Relaxed crystal structures

Cu3SiSe4 (I-42m), relaxed in r2SCAN:
{"group": "I-42m", "cell": {"a": 5.469, "c": 10.966}, "sites": [["Cu", "2a", 0, 0, 0], ["Cu", "4d", 0, 0.5, 0.25], ["Si", "2b", 0, 0, 0.5], ["Se", "8i", 0.2573, 0.2573, 0.1229]]}
